Relaxed structures: P21/m Nb2Se3(10-1) on Im-3m Ta(100)

1 cell of Nb2Se3(10-1) on 3 of Ta(100), with [010] along [001]; the film is strained by −0.8% and −4.6% in the plane and +2.0% along its normal. The learned potential PET-MAD placed the film on the substrate, for up to three pairs of terminations. DFT then relaxed up to 6 Å on each side of the interface, with the rest of the substrate held and the rest of the film rigid, and the same atoms of each slab alone.

The interface (8 Nb, 12 Se and 21 Ta atoms), relaxed in r2SCAN+rVV10:
41
Lattice="3.294 0 0 0 9.8821 0 0 0 34.56" pbc="T T F"
Ta 3.288 -0.001 6.724
Ta 3.288 3.293 6.724
Ta 3.288 6.587 6.724
Ta 1.643 1.644 8.164
Ta 1.643 4.938 8.164
Ta 1.643 8.232 8.164
Ta 3.292 3.292 9.83
Ta 3.292 6.586 9.83
Ta 3.292 9.88 9.83
Ta 1.647 1.647 11.508
Ta 1.647 4.941 11.508
Ta 1.647 8.235 11.508
Ta 0.001 0.003 13.163
Ta 0.001 3.285 13.161
Ta 0.001 6.598 13.176
Ta 1.648 1.686 14.803
Ta 1.648 4.926 14.812
Ta 1.648 8.208 14.787
Ta 0.001 0.034 16.297
Ta 0.001 6.481 16.452
Ta 0.001 3.416 16.583
Se 1.648 8.129 17.822
Se 0.001 1.447 18.422
Se 0.001 5.106 18.731
Nb 1.648 3.266 19.278
Nb 1.648 9.841 19.918
Nb 0.001 7.483 19.995
Nb 0.001 4.265 21.339
Se 1.649 2.317 21.619
Se 0.001 9.297 21.756
Se 1.648 6.326 21.866
Se 0.001 4.089 24.243
Se 1.645 1.034 24.411
Se 0.001 8.018 24.679
Nb 1.649 6.076 24.949
Nb 1.648 2.897 26.107
Nb 3.29 0.483 26.257
Nb 3.291 7.146 27.028
Se 1.646 5.264 27.473
Se 1.648 9.006 27.916
Se 0 2.321 28.003

The strained slab of P21/m Nb2Se3(10-1) alone (8 Nb and 12 Se atoms), relaxed in r2SCAN+rVV10:
20
Lattice="3.294 0 0 0 9.8821 0 0 0 23.04" pbc="T T F"
Se 1.647 8.128 6.622
Se 3.294 1.395 6.667
Se 3.294 5.131 7.147
Nb 1.647 3.231 7.598
Nb 1.646 0.096 8.368
Nb 3.293 7.5 8.518
Nb 3.293 4.325 9.67
Se 1.646 2.382 9.973
Se 3.293 9.378 10.213
Se 1.647 6.311 10.351
Se 0 4.139 12.642
Se 1.643 1.084 12.81
Se 3.293 8.067 13.078
Nb 1.647 6.126 13.348
Nb 1.646 2.947 14.506
Nb 3.288 0.532 14.656
Nb 3.289 7.196 15.427
Se 1.644 5.314 15.872
Se 1.647 9.055 16.315
Se 3.292 2.37 16.402
